Relaxed structures: Cmcm ScGe(010) on I4mm BaSrTi2O6(110) [perovskite (100)]

2 cells of ScGe(010) on 1 of BaSrTi2O6(110), with [10-1] along [1-11]; the film is strained by +4.9% and −1.1% in the plane and −0.4% along its normal. The learned potential PET-MAD placed the film on the substrate, for up to three pairs of terminations. DFT then relaxed up to 6 Å on each side of the interface, with the rest of the substrate held and the rest of the film rigid, and the same atoms of each slab alone.

The interface (5 Ba, 12 Ge, 30 O, 12 Sc, 5 Sr and 10 Ti atoms), relaxed in r2SCAN+rVV10:
74
Lattice="5.5915 0 0 -0.0288 5.5914 0 0 0 46.08" pbc="T T F"
O 2.719 0.034 6.904
Ba 2.768 2.816 6.894
O 5.54 2.867 6.904
Sr 0 0.008 7.179
Ti 2.793 0.007 8.802
O 4.146 1.434 8.813
O 1.347 1.451 8.829
Ti -0.013 2.805 8.801
O 1.335 4.23 8.845
O 4.117 4.235 8.826
O 2.752 0.059 10.832
O 5.513 2.838 10.832
Ba 5.572 0.024 10.859
Sr 2.778 2.807 10.854
O 1.331 1.457 12.788
O 4.134 1.45 12.783
Ti -0.013 2.795 12.788
O 1.324 4.246 12.793
O 4.112 4.253 12.788
Ti 2.768 5.59 12.788
O 2.739 0.049 14.76
Sr 5.584 0.007 14.76
Ba 2.758 2.819 14.76
O 5.528 2.852 14.76
O 1.331 1.457 16.731
O 4.134 1.45 16.736
Ti -0.013 2.795 16.731
O 1.324 4.246 16.726
O 4.112 4.253 16.731
Ti 2.768 5.59 16.731
Ba 5.568 0.024 18.703
O 2.747 0.056 18.703
Sr 2.774 2.803 18.703
O 5.521 2.845 18.703
Ti 2.761 0.032 20.639
Ti 5.543 2.83 20.64
O 1.355 1.444 20.698
O 4.157 1.426 20.692
O 1.326 4.243 20.694
O 4.123 4.227 20.694
Sr 5.553 0.041 22.495
Ba 2.744 2.836 22.575
O 2.76 0.035 22.717
O 5.533 2.838 22.716
Ti 2.756 0.043 24.631
Ti 5.538 2.835 24.632
O 1.044 1.128 24.698
O 4.431 4.53 24.718
O 3.856 1.724 24.796
O 1.622 3.947 24.8
Sc 5.565 0.039 26.212
Sc 2.767 2.858 26.283
Ge 2.771 0.057 27.298
Ge 5.558 2.84 27.298
Ge 4.17 1.452 28.945
Ge 1.347 4.263 28.943
Sc 1.377 1.465 29.393
Sc 4.142 4.243 29.395
Sc 4.159 1.45 31.667
Sc 1.348 4.246 31.667
Ge 1.363 1.451 32.145
Ge 4.144 4.246 32.145
Ge 5.563 0.049 33.933
Ge 2.753 2.845 33.933
Sc 2.768 0.049 34.41
Sc 5.549 2.845 34.41
Sc 5.555 0.048 36.675
Sc 2.744 2.844 36.675
Ge 2.76 0.053 37.139
Ge 5.541 2.849 37.139
Ge 4.143 1.44 39.055
Ge 1.333 4.236 39.055
Sc 1.348 1.442 39.262
Sc 4.13 4.237 39.262

The strained slab of Cmcm ScGe(010) alone (12 Ge and 12 Sc atoms), relaxed in r2SCAN+rVV10:
24
Lattice="5.5915 0 0 -0.0288 5.5914 0 0 0 25.6" pbc="T T F"
Sc 2.685 2.752 6.535
Sc 5.466 5.548 6.535
Ge 5.481 2.752 6.744
Ge 2.67 5.548 6.744
Ge 4.09 1.354 8.7
Ge 1.28 4.149 8.7
Sc 1.295 1.353 9.148
Sc 4.076 4.149 9.148
Sc 4.091 1.351 11.428
Sc 1.281 4.147 11.428
Ge 1.296 1.352 11.906
Ge 4.077 4.148 11.906
Ge 2.686 2.747 13.694
Ge 5.467 5.542 13.694
Sc 5.482 2.747 14.171
Sc 2.671 5.542 14.171
Sc 2.677 2.745 16.436
Sc 5.458 5.541 16.436
Ge 5.473 2.75 16.9
Ge 2.663 5.546 16.9
Ge 4.076 1.341 18.816
Ge 1.266 4.137 18.816
Sc 1.281 1.343 19.023
Sc 4.062 4.139 19.023

The interface (5 Ba, 12 Ge, 30 O, 12 Sc, 5 Sr and 10 Ti atoms), relaxed in r2SCAN+rVV10:
74
Lattice="5.5915 0 0 -0.0288 5.5914 0 0 0 46.08" pbc="T T F"
O 4.052 1.434 6.703
O 1.283 1.476 6.709
O 1.266 4.208 6.697
O 4.03 4.243 6.715
Ti 2.86 0.03 6.816
Ti 0.057 2.826 6.813
Sr 2.8 2.828 8.537
Ba 5.584 0.033 8.616
O 2.732 0.042 8.674
O 5.501 2.837 8.673
O 4.104 1.436 10.64
O 4.089 4.256 10.646
Ti 2.846 0.019 10.667
O 1.296 1.448 10.658
Ti 0.034 2.813 10.666
O 1.292 4.233 10.655
O 2.739 0.049 12.612
Sr 5.584 0.007 12.612
Ba 2.758 2.819 12.612
O 5.528 2.852 12.612
O 1.331 1.457 14.584
O 4.134 1.45 14.589
Ti -0.013 2.795 14.584
O 1.324 4.246 14.579
O 4.112 4.253 14.584
Ti 2.768 5.59 14.584
Ba 5.568 0.024 16.555
O 2.747 0.056 16.555
Sr 2.774 2.803 16.555
O 5.521 2.845 16.555
O 1.331 1.457 18.527
O 4.134 1.45 18.522
Ti -0.013 2.795 18.527
O 1.324 4.246 18.532
O 4.112 4.253 18.527
Ti 2.768 5.59 18.527
Sr 5.569 0.022 20.442
O 2.756 0.039 20.542
Ba 2.752 2.825 20.472
O 5.538 2.836 20.542
Ti 2.76 0.036 22.438
Ti 5.541 2.831 22.438
O 1.36 1.439 22.51
O 4.142 1.442 22.523
O 1.347 4.222 22.519
O 4.131 4.224 22.51
Sr 2.744 2.833 24.188
Ba 5.556 0.035 24.285
O 2.76 0.032 24.676
O 5.543 2.832 24.677
Sc 2.761 0.033 26.677
Sc 5.543 2.83 26.677
Ge 2.747 2.829 27.308
Ge 5.557 0.034 27.414
Ge 1.361 1.433 29.124
Ge 4.137 4.224 29.124
Sc 4.15 1.435 29.578
Sc 1.347 4.223 29.578
Sc 1.357 1.431 31.86
Sc 4.139 4.227 31.86
Ge 4.153 1.432 32.338
Ge 1.343 4.227 32.338
Ge 2.762 0.03 34.127
Ge 5.544 2.826 34.127
Sc 5.558 0.03 34.604
Sc 2.748 2.826 34.604
Sc 2.753 0.029 36.868
Sc 5.535 2.825 36.868
Ge 5.55 0.034 37.333
Ge 2.74 2.83 37.333
Ge 1.342 1.421 39.248
Ge 4.124 4.217 39.248
Sc 4.139 1.423 39.456
Sc 1.329 4.218 39.456
